Relaxed structures: Fm-3m TiN(100) on P-31m Li2ZrF6(10-10)

5 cells of TiN(100) on 2 of Li2ZrF6(10-10), with [031] along [1-213]; the film is strained by +3.7% and −2.6% in the plane and +0.0% along its normal. The learned potential PET-MAD placed the film on the substrate, for up to three pairs of terminations. DFT then relaxed up to 6 Å on each side of the interface, with the rest of the substrate held and the rest of the film rigid, and the same atoms of each slab alone.

The interface (60 F, 20 Li, 30 N, 30 Ti and 10 Zr atoms), relaxed in r2SCAN+rVV10:
150
Lattice="4.6105 4.9053 0 -4.6105 4.9053 0 0 0 46.08" pbc="T T F"
F -1.228 3.938 6.599
F 3.382 3.938 6.599
F -3.39 5.87 6.599
F 1.221 5.87 6.599
Li -0.001 2.456 6.763
Li -0.001 7.361 6.763
F -1.072 1.601 8.021
F 1.069 3.304 8.024
Zr -2.307 4.907 7.991
Zr 2.304 4.907 7.991
F -1.072 6.506 8.021
F 1.069 8.21 8.024
F -1.127 4.094 9.432
F 3.484 4.094 9.432
F -3.486 5.714 9.432
F 1.124 5.714 9.432
Li -0.001 2.457 9.49
Li -0.001 7.362 9.49
F -1.122 1.637 10.881
F 1.121 3.268 10.88
Li -0.001 4.905 10.873
Li 4.609 4.905 10.873
F -1.122 6.542 10.881
F 1.122 8.173 10.88
Zr -2.305 2.453 12.305
Zr 2.305 2.453 12.305
F -1.115 4.089 12.305
F 3.496 4.089 12.305
F -3.496 5.722 12.305
F 1.115 5.722 12.305
Li 0 0 13.721
F -1.115 1.635 13.722
F 1.115 3.271 13.722
Li 0 4.905 13.721
F -1.115 6.54 13.722
F 1.115 8.176 13.722
Li 0 2.453 15.137
F -1.115 4.087 15.136
F 3.496 4.087 15.136
F -3.496 5.723 15.136
F 1.115 5.723 15.136
Li 0 7.358 15.137
F -1.115 1.636 16.553
F 1.115 3.269 16.553
Zr -2.305 4.905 16.553
Zr 2.305 4.905 16.553
F -1.115 6.542 16.553
F 1.115 8.174 16.553
Li 0 2.453 17.969
F -1.115 4.087 17.97
F 3.496 4.087 17.97
F -3.496 5.723 17.97
F 1.115 5.723 17.97
Li 0 7.358 17.969
Li 0 0 19.385
F -1.115 1.635 19.384
F 1.115 3.271 19.384
Li 0 4.905 19.385
F -1.115 6.54 19.384
F 1.115 8.176 19.384
Zr -2.305 2.453 20.801
Zr 2.305 2.453 20.801
F -1.115 4.089 20.801
F 3.496 4.089 20.801
F -3.496 5.722 20.801
F 1.115 5.722 20.801
Li 0 0 22.222
F -1.117 1.639 22.211
F 1.123 3.266 22.234
Li 0 4.906 22.23
F -1.122 6.546 22.234
F 1.117 8.173 22.211
F 3.473 4.039 23.615
F -3.473 5.775 23.614
Li -0.043 2.478 23.658
F -1.117 4.131 23.668
F 1.118 5.682 23.668
Li 0.044 7.335 23.659
F -1.163 1.626 24.965
F 1.164 8.188 24.965
Zr 2.328 4.84 25.069
Zr -2.327 4.974 25.068
F 0.959 3.383 25.279
F -0.959 6.432 25.277
F 3.628 3.994 26.305
F -3.626 5.82 26.304
Li -0.422 2.286 26.549
Li 0.425 7.53 26.55
F -1.56 3.935 26.655
F 1.561 5.881 26.655
N -0.89 1.962 28.758
N 0.89 7.856 28.758
N 2.746 3.921 28.906
N 0 4.909 28.904
N -2.746 5.897 28.906
Ti 0 0.004 28.999
Ti -1.829 3.945 28.953
Ti 1.83 5.873 28.953
Ti 0.95 2.949 29.065
Ti -0.95 6.869 29.065
N 0 0.004 30.978
Ti -0.938 1.972 30.993
N 0.925 2.942 31.009
N -1.84 3.926 30.97
Ti 2.767 3.958 31.034
Ti 0 4.909 31.025
Ti -2.767 5.86 31.033
N 1.841 5.892 30.97
N -0.925 6.876 31.009
Ti 0.938 7.845 30.993
Ti 0 0.003 33.07
N -0.922 1.966 33.117
Ti 0.918 2.949 33.083
Ti -1.85 3.922 33.068
N 2.766 3.928 33.134
N 0 4.909 33.132
N -2.766 5.89 33.134
Ti 1.85 5.896 33.068
Ti -0.917 6.868 33.083
N 0.922 7.851 33.117
N 0.001 0.002 35.197
Ti -0.923 1.967 35.224
N 0.923 2.946 35.197
N -1.843 3.926 35.197
Ti 2.766 3.929 35.224
Ti 0 4.91 35.224
Ti -2.767 5.891 35.224
N 1.846 5.889 35.197
N -0.921 6.87 35.197
Ti 0.922 7.853 35.224
Ti -0.001 0.002 37.303
N -0.921 1.964 37.323
Ti 0.921 2.945 37.303
Ti -1.845 3.926 37.303
N 2.767 3.926 37.323
N 0.001 4.907 37.323
N -2.766 5.888 37.323
Ti 1.843 5.888 37.303
Ti -0.923 6.869 37.303
N 0.923 7.85 37.323
Ti -0.922 1.964 39.299
Ti 2.767 3.926 39.299
Ti 0 4.907 39.299
Ti -2.766 5.888 39.299
Ti 0.922 7.85 39.299
N 0 0.004 39.474
N 0.922 2.947 39.474
N -1.844 3.928 39.474
N 1.845 5.89 39.474
N -0.922 6.871 39.474

The strained slab of Fm-3m TiN(100) alone (30 N and 30 Ti atoms), relaxed in r2SCAN+rVV10:
60
Lattice="4.6105 4.9053 0 -4.6105 4.9053 0 0 0 24" pbc="T T F"
N -0.922 1.968 6.689
N 2.767 3.93 6.689
N 0 4.911 6.689
N -2.766 5.892 6.689
N 0.923 7.854 6.69
Ti 0 0.005 6.86
Ti 0.923 2.948 6.86
Ti -1.844 3.929 6.86
Ti 1.845 5.891 6.86
Ti -0.922 6.873 6.86
N 0.001 0.005 8.828
N 0.923 2.949 8.828
N -1.844 3.929 8.828
N 1.845 5.891 8.828
N -0.921 6.873 8.828
Ti -0.921 1.967 8.866
Ti 2.767 3.929 8.866
Ti 0 4.911 8.866
Ti -2.766 5.892 8.866
Ti 0.922 7.854 8.866
Ti 0.001 0.005 10.917
Ti 0.923 2.949 10.917
Ti -1.843 3.929 10.916
Ti 1.845 5.891 10.916
Ti -0.921 6.873 10.916
N -0.921 1.967 10.973
N 2.767 3.93 10.974
N 0.001 4.91 10.973
N -2.765 5.891 10.974
N 0.923 7.854 10.974
N 0.002 0.004 13.042
N 0.924 2.948 13.042
N -1.842 3.929 13.042
N 1.846 5.891 13.042
N -0.92 6.872 13.042
Ti -0.922 1.969 13.069
Ti 2.766 3.931 13.069
Ti 0 4.912 13.069
Ti -2.766 5.893 13.069
Ti 0.922 7.855 13.069
Ti 0 0.004 15.148
Ti 0.922 2.947 15.148
Ti -1.845 3.928 15.148
Ti 1.844 5.891 15.148
Ti -0.923 6.872 15.148
N -0.921 1.966 15.168
N 2.768 3.928 15.168
N 0.001 4.909 15.168
N -2.765 5.89 15.168
N 0.923 7.852 15.168
Ti -0.921 1.966 17.144
Ti 2.767 3.928 17.144
Ti 0.001 4.909 17.144
Ti -2.766 5.89 17.144
Ti 0.923 7.852 17.144
N 0.001 0.006 17.319
N 0.923 2.949 17.319
N -1.843 3.93 17.319
N 1.845 5.892 17.319
N -0.921 6.873 17.319
